Relaxed structures from a DFT study of InCl3 adsorbed on amorphous Al2O3 with 7.2 OH per nm²

They can include metastable forms and reference structures, such as a clean host or a free molecule. Learned potentials proposed many of the starting structures, and made any amorphous part.

A slab (Al36Cl3H14InO61), relaxed in r2SCAN+rVV10 with the first 52 atoms held:
115
Lattice="10.3634 0 0 -0.0736 10.699 0 0 0 33" pbc="T T F"
H 0.559 4.656 5
H 9.607 0.713 5.199
H 5.632 10.403 5.731
O 0.467 5.129 5.829
O 9.748 10.666 5.761
H 9.216 6.821 6.071
O 5.081 10.394 6.52
H 5.85 3.325 6.611
H 1.074 0.032 6.696
O 8.667 6.339 6.703
O 9.895 2.857 6.856
O 7.309 9.059 6.923
O 7.394 1.112 7.008
O 5.21 2.731 7.013
O 2.407 3.369 7.13
Al 9.449 4.684 7.081
Al 1.776 5.05 7.104
O 2.843 6.349 7.106
Al 8.641 10.293 7.097
O 1.708 0.529 7.281
Al 1.059 2.227 7.485
Al 5.694 1.061 7.626
O 7.882 4.029 7.639
O 9.609 8.793 7.656
Al 5.698 9.097 7.78
Al 8.473 2.212 7.85
Al 8.071 7.673 7.858
O 3.776 9.044 8.201
Al 3.864 3.176 8.336
O 0.419 4.942 8.326
O 9.387 0.712 8.424
Al 3.141 7.388 8.432
O 4.031 1.361 8.509
O 6.329 7.542 8.528
Al 2.936 10.63 8.5
O 5.972 10.427 8.972
Al 6.879 4.149 9.114
O 0.801 2.328 9.245
O 5.134 4.168 9.174
Al 10.305 8.272 9.16
O 1.593 7.613 9.329
O 9.011 7.104 9.36
O 7.605 2.534 9.503
O 2.728 4.054 9.619
Al 0.226 0.58 9.739
O 4.096 6.629 9.674
Al 0.954 4.024 9.782
O 1.936 10.629 9.955
O 7.274 5.504 10.122
Al 5.875 6.843 10.183
O 9.971 9.604 10.252
Al 4.009 4.947 10.604
Al 5.902 10.128 10.642
Al 8.887 5.939 10.716
O 10.023 4.526 10.922
Al 8.046 1.819 11.086
Al 2.009 7.242 11.076
O 9.748 1.293 11.217
O 6.384 8.452 11.196
O 4.4 10.551 11.49
O 6.885 0.588 11.571
O 2.496 5.635 11.621
O 5.244 5.971 11.607
O 0.268 7.41 11.62
O 4.548 3.555 11.745
Al 2.565 10.38 11.674
Al 10.116 9.12 11.897
O 2.762 8.526 12.028
O 2.31 1.43 12.309
O 7.74 3.101 12.268
O 8.587 5.912 12.535
O 0.914 10.213 12.515
Al 0.411 1.192 12.722
Al 3.545 2.537 12.753
Al 6.056 3.327 12.759
Al 9.607 4.304 12.777
Al 7.087 8.469 12.872
Al 5.372 0.221 13.037
O 8.84 8.598 12.97
Al 5.167 6.14 13.308
O 0.122 2.839 13.366
O 0.512 5.443 13.436
Al 2.242 5.42 13.411
Al 9.967 6.984 13.365
O 5.101 1.908 13.477
O 2.623 3.696 13.759
O 6.515 7.14 13.844
O 6.643 9.969 13.758
H 1.704 3.328 13.885
O 6.04 4.688 13.858
O 3.548 6.583 13.853
Al 2.877 8.337 13.902
O 3.909 9.999 13.883
O 9.511 0.732 14.021
O 1.029 7.965 14.084
Al 7.552 5.636 14.356
O 8.716 4.199 14.492
Al 9.208 2.426 14.694
Al 8.071 10.547 14.676
H 3.887 10.041 14.859
O 9.034 6.751 14.972
H 0.928 8.122 15.034
O 7.651 1.522 15.27
H 8.764 7.618 15.382
O 2.995 8.655 15.644
H 6.931 1.873 15.797
O 8.468 9.295 15.818
O 10.004 2.842 16.233
Cl 1.697 5.547 16.165
H 2.939 7.932 16.27
In 9.688 4.998 16.457
Cl 7.067 5.43 16.608
H 8.098 9.27 16.702
H 10.277 2.309 16.98
Cl 9.733 5.152 18.808

A slab (Al36Cl3H14InO61), relaxed in r2SCAN+rVV10 with the first 52 atoms held:
115
Lattice="10.3634 0 0 -0.0736 10.699 0 0 0 33" pbc="T T F"
H 0.559 4.656 5
H 9.607 0.713 5.199
H 5.632 10.403 5.731
O 0.467 5.129 5.829
O 9.748 10.666 5.761
H 9.216 6.821 6.071
O 5.081 10.394 6.52
H 5.85 3.325 6.611
H 1.074 0.032 6.696
O 8.667 6.339 6.703
O 9.895 2.857 6.856
O 7.309 9.059 6.923
O 7.394 1.112 7.008
O 5.21 2.731 7.013
O 2.407 3.369 7.13
Al 9.449 4.684 7.081
Al 1.776 5.05 7.104
O 2.843 6.349 7.106
Al 8.641 10.293 7.097
O 1.708 0.529 7.281
Al 1.059 2.227 7.485
Al 5.694 1.061 7.626
O 7.882 4.029 7.639
O 9.609 8.793 7.656
Al 5.698 9.097 7.78
Al 8.473 2.212 7.85
Al 8.071 7.673 7.858
O 3.776 9.044 8.201
Al 3.864 3.176 8.336
O 0.419 4.942 8.326
O 9.387 0.712 8.424
Al 3.141 7.388 8.432
O 4.031 1.361 8.509
O 6.329 7.542 8.528
Al 2.936 10.63 8.5
O 5.972 10.427 8.972
Al 6.879 4.149 9.114
O 0.801 2.328 9.245
O 5.134 4.168 9.174
Al 10.305 8.272 9.16
O 1.593 7.613 9.329
O 9.011 7.104 9.36
O 7.605 2.534 9.503
O 2.728 4.054 9.619
Al 0.226 0.58 9.739
O 4.096 6.629 9.674
Al 0.954 4.024 9.782
O 1.936 10.629 9.955
O 7.274 5.504 10.122
Al 5.875 6.843 10.183
O 9.971 9.604 10.252
Al 4.009 4.947 10.604
Al 5.902 10.128 10.642
Al 8.887 5.939 10.716
O 10.023 4.526 10.922
Al 8.046 1.819 11.086
Al 2.009 7.242 11.076
O 9.747 1.293 11.217
O 6.384 8.452 11.196
O 4.399 10.551 11.49
O 6.884 0.589 11.571
O 2.496 5.635 11.62
O 5.244 5.971 11.607
O 0.268 7.41 11.62
O 4.548 3.555 11.745
Al 2.565 10.38 11.674
Al 10.116 9.119 11.896
O 2.762 8.526 12.028
O 2.309 1.43 12.309
O 7.74 3.101 12.269
O 8.587 5.911 12.535
O 0.913 10.213 12.515
Al 0.41 1.192 12.722
Al 3.544 2.537 12.753
Al 6.056 3.326 12.76
Al 9.606 4.304 12.777
Al 7.087 8.469 12.871
Al 5.371 0.221 13.037
O 8.839 8.598 12.97
Al 5.166 6.139 13.308
O 0.121 2.839 13.367
O 0.511 5.442 13.436
Al 2.242 5.42 13.411
Al 9.966 6.983 13.365
O 5.1 1.908 13.477
O 2.623 3.696 13.758
O 6.515 7.139 13.844
O 6.642 9.969 13.757
H 1.704 3.327 13.885
O 6.04 4.688 13.858
O 3.548 6.583 13.853
Al 2.877 8.337 13.902
O 3.909 9.999 13.883
O 9.509 0.732 14.021
O 1.029 7.964 14.084
Al 7.551 5.636 14.356
O 8.716 4.199 14.492
Al 9.206 2.426 14.694
Al 8.069 10.547 14.676
H 3.886 10.043 14.859
O 9.034 6.751 14.972
H 0.928 8.121 15.034
O 7.648 1.522 15.268
H 8.764 7.617 15.382
O 2.995 8.655 15.645
H 6.929 1.873 15.797
O 8.463 9.295 15.819
O 10.001 2.841 16.234
Cl 1.697 5.545 16.165
H 2.941 7.931 16.271
In 9.688 4.998 16.456
Cl 7.066 5.431 16.608
H 8.081 9.265 16.698
H 10.271 2.308 16.982
Cl 9.734 5.153 18.807

A slab (Al36Cl3H14InO61), relaxed in r2SCAN+rVV10 with the first 52 atoms held:
115
Lattice="10.3634 0 0 -0.0736 10.699 0 0 0 33" pbc="T T F"
H 0.559 4.656 5
H 9.607 0.713 5.199
H 5.632 10.403 5.731
O 0.467 5.129 5.829
O 9.748 10.666 5.761
H 9.216 6.821 6.071
O 5.081 10.394 6.52
H 5.85 3.325 6.611
H 1.074 0.032 6.696
O 8.667 6.339 6.703
O 9.895 2.857 6.856
O 7.309 9.059 6.923
O 7.394 1.112 7.008
O 5.21 2.731 7.013
O 2.407 3.369 7.13
Al 9.449 4.684 7.081
Al 1.776 5.05 7.104
O 2.843 6.349 7.106
Al 8.641 10.293 7.097
O 1.708 0.529 7.281
Al 1.059 2.227 7.485
Al 5.694 1.061 7.626
O 7.882 4.029 7.639
O 9.609 8.793 7.656
Al 5.698 9.097 7.78
Al 8.473 2.212 7.85
Al 8.071 7.673 7.858
O 3.776 9.044 8.201
Al 3.864 3.176 8.336
O 0.419 4.942 8.326
O 9.387 0.712 8.424
Al 3.141 7.388 8.432
O 4.031 1.361 8.509
O 6.329 7.542 8.528
Al 2.936 10.63 8.5
O 5.972 10.427 8.972
Al 6.879 4.149 9.114
O 0.801 2.328 9.245
O 5.134 4.168 9.174
Al 10.305 8.272 9.16
O 1.593 7.613 9.329
O 9.011 7.104 9.36
O 7.605 2.534 9.503
O 2.728 4.054 9.619
Al 0.226 0.58 9.739
O 4.096 6.629 9.674
Al 0.954 4.024 9.782
O 1.936 10.629 9.955
O 7.274 5.504 10.122
Al 5.875 6.843 10.183
O 9.971 9.604 10.252
Al 4.009 4.947 10.604
Al 5.901 10.128 10.642
Al 8.887 5.939 10.716
O 10.023 4.526 10.922
Al 8.046 1.819 11.086
Al 2.009 7.242 11.076
O 9.747 1.293 11.217
O 6.384 8.452 11.196
O 4.399 10.551 11.489
O 6.884 0.589 11.571
O 2.496 5.635 11.62
O 5.244 5.971 11.607
O 0.268 7.409 11.62
O 4.547 3.555 11.745
Al 2.565 10.38 11.674
Al 10.116 9.119 11.896
O 2.761 8.526 12.028
O 2.308 1.43 12.308
O 7.74 3.101 12.269
O 8.587 5.911 12.535
O 0.913 10.212 12.516
Al 0.409 1.191 12.722
Al 3.543 2.537 12.753
Al 6.055 3.326 12.76
Al 9.606 4.304 12.777
Al 7.087 8.47 12.872
Al 5.37 0.221 13.037
O 8.839 8.597 12.969
Al 5.167 6.139 13.308
O 0.121 2.838 13.367
O 0.511 5.442 13.435
Al 2.242 5.42 13.41
Al 9.966 6.983 13.365
O 5.1 1.908 13.476
O 2.622 3.696 13.758
O 6.515 7.14 13.844
O 6.641 9.97 13.757
H 1.702 3.328 13.883
O 6.04 4.688 13.858
O 3.548 6.582 13.853
Al 2.877 8.336 13.902
O 3.906 10.001 13.882
O 9.507 0.732 14.021
O 1.029 7.964 14.084
Al 7.552 5.637 14.356
O 8.716 4.199 14.493
Al 9.206 2.426 14.694
Al 8.066 10.549 14.678
H 3.883 10.044 14.858
O 9.035 6.751 14.971
H 0.929 8.117 15.035
O 7.647 1.524 15.269
H 8.767 7.619 15.38
O 2.999 8.653 15.644
H 6.931 1.875 15.801
O 8.46 9.296 15.82
O 10.001 2.84 16.234
Cl 1.695 5.547 16.166
H 2.942 7.93 16.27
In 9.687 4.997 16.46
Cl 7.067 5.433 16.608
H 8.06 9.255 16.69
H 10.267 2.307 16.985
Cl 9.732 5.144 18.811
